Relaxed crystal structures

Sr3Ca2Si5 (Cmcm), relaxed in r2SCAN:
{"group": "Cmcm", "cell": {"a": 23.61, "b": 11.067, "c": 3.993}, "sites": [["Sr", "4c", 0, 0.1385, 0.25], ["Ca", "8g", 0.2009, 0.1352, 0.25], ["Sr", "8g", 0.3972, 0.14, 0.25], ["Si", "4c", 0, 0.4352, 0.25], ["Si", "8g", 0.2045, 0.4339, 0.25], ["Si", "8g", 0.396, 0.4348, 0.25]]}

Na2Pt3Si5 (Ibam), relaxed in r2SCAN:
{"group": "Ibam", "cell": {"a": 9.825, "b": 12.097, "c": 5.652}, "sites": [["Na", "8j", 0.267, 0.3661, 0], ["Pt", "8j", 0.1056, 0.1387, 0], ["Pt", "4b", 0.5, 0, 0.25], ["Si", "4a", 0, 0, 0.25], ["Si", "8g", 0, 0.281, 0.25], ["Si", "8j", 0.3436, 0.109, 0]]}

Ca2Ir2PtSi5 (Ibam), no spin, relaxed in r2SCAN:
{"group": "Ibam", "cell": {"a": 9.868, "b": 11.967, "c": 5.701}, "sites": [["Ca", "8j", 0.2679, 0.3686, 0], ["Ir", "8j", 0.1062, 0.1388, 0], ["Pt", "4b", 0.5, 0, 0.25], ["Si", "4a", 0, 0, 0.25], ["Si", "8g", 0, 0.2774, 0.25], ["Si", "8j", 0.3403, 0.1095, 0]]}

Ca2Rh3Si5 (Ibam), relaxed in r2SCAN:
{"group": "Ibam", "cell": {"a": 9.722, "b": 12.125, "c": 5.576}, "sites": [["Ca", "8j", 0.2692, 0.3645, 0], ["Rh", "8j", 0.0973, 0.1414, 0], ["Rh", "4b", 0.5, 0, 0.25], ["Si", "4a", 0, 0, 0.25], ["Si", "8g", 0, 0.2875, 0.25], ["Si", "8j", 0.3375, 0.102, 0]]}

Sr2Pd3Si5 (Ibam), relaxed in r2SCAN:
{"group": "Ibam", "cell": {"a": 10.182, "b": 12.049, "c": 5.953}, "sites": [["Sr", "8j", 0.2629, 0.3724, 0], ["Pd", "8j", 0.1117, 0.1352, 0], ["Pd", "4b", 0.5, 0, 0.25], ["Si", "4a", 0, 0, 0.25], ["Si", "8g", 0, 0.2705, 0.25], ["Si", "8j", 0.3575, 0.1162, 0]]}

La2Pd3Si5 (Ibam), relaxed in r2SCAN:
{"group": "Ibam", "cell": {"a": 10.054, "b": 11.923, "c": 6.039}, "sites": [["La", "8j", 0.2646, 0.3725, 0], ["Pd", "8j", 0.1092, 0.1365, 0], ["Pd", "4b", 0.5, 0, 0.25], ["Si", "4a", 0, 0, 0.25], ["Si", "8g", 0, 0.2721, 0.25], ["Si", "8j", 0.355, 0.1159, 0]]}

Na2Sr3Si5 (Cmcm), relaxed in PBE:
{"group": "Cmcm", "cell": {"a": 23.652, "b": 11.365, "c": 3.95}, "sites": [["Sr", "4c", 0, 0.1415, 0.25], ["Na", "8g", 0.2029, 0.1373, 0.25], ["Sr", "8g", 0.396, 0.1474, 0.25], ["Si", "4c", 0, 0.4363, 0.25], ["Si", "8g", 0.2005, 0.4387, 0.25], ["Si", "8g", 0.3998, 0.4381, 0.25]]}

Ba2Pd3Si5 (Ibam), relaxed in r2SCAN:
{"group": "Ibam", "cell": {"a": 10.557, "b": 12.401, "c": 6.07}, "sites": [["Ba", "8j", 0.2593, 0.3739, 0], ["Pd", "8j", 0.1076, 0.1319, 0], ["Pd", "4b", 0.5, 0, 0.25], ["Si", "4a", 0, 0, 0.25], ["Si", "8g", 0, 0.2618, 0.25], ["Si", "8j", 0.374, 0.1213, 0]]}

Sr2Ag3Si5 (P-4m2), relaxed in PBE:
{"group": "P-4m2", "cell": {"a": 4.436, "c": 10.31}, "sites": [["Sr", "2g", 0, 0.5, 0.249], ["Si", "1a", 0, 0, 0], ["Ag", "1b", 0.5, 0.5, 0], ["Ag", "1c", 0.5, 0.5, 0.5], ["Ag", "1d", 0, 0, 0.5], ["Si", "2g", 0, 0.5, 0.8686], ["Si", "2g", 0, 0.5, 0.6383]]}

Na2Pd3Si5 (Ibam), relaxed in r2SCAN:
{"group": "Ibam", "cell": {"a": 9.667, "b": 12.598, "c": 5.524}, "sites": [["Na", "8j", 0.2685, 0.3609, 0], ["Pd", "8j", 0.0928, 0.1414, 0], ["Pd", "4b", 0.5, 0, 0.25], ["Si", "4a", 0, 0, 0.25], ["Si", "8g", 0, 0.29, 0.25], ["Si", "8j", 0.34, 0.1072, 0]]}

Ba2Pt3Si5 (Ibam), relaxed in PBE:
{"group": "Ibam", "cell": {"a": 10.327, "b": 12.328, "c": 6.198}, "sites": [["Ba", "8j", 0.2597, 0.3722, 0], ["Pt", "8j", 0.1113, 0.1305, 0], ["Pt", "4b", 0.5, 0, 0.25], ["Si", "4a", 0, 0, 0.25], ["Si", "8g", 0, 0.2577, 0.25], ["Si", "8j", 0.3666, 0.1178, 0]]}

Lu2Ru3Si5 (Ibam), relaxed in r2SCAN:
{"group": "Ibam", "cell": {"a": 9.494, "b": 12.074, "c": 5.503}, "sites": [["Lu", "8j", 0.2321, 0.3634, 0], ["Ru", "4a", 0, 0, 0.25], ["Ru", "8j", 0.0921, 0.6468, 0], ["Si", "4b", 0.5, 0, 0.25], ["Si", "8g", 0, 0.2068, 0.25], ["Si", "8j", 0.1705, 0.095, 0]]}
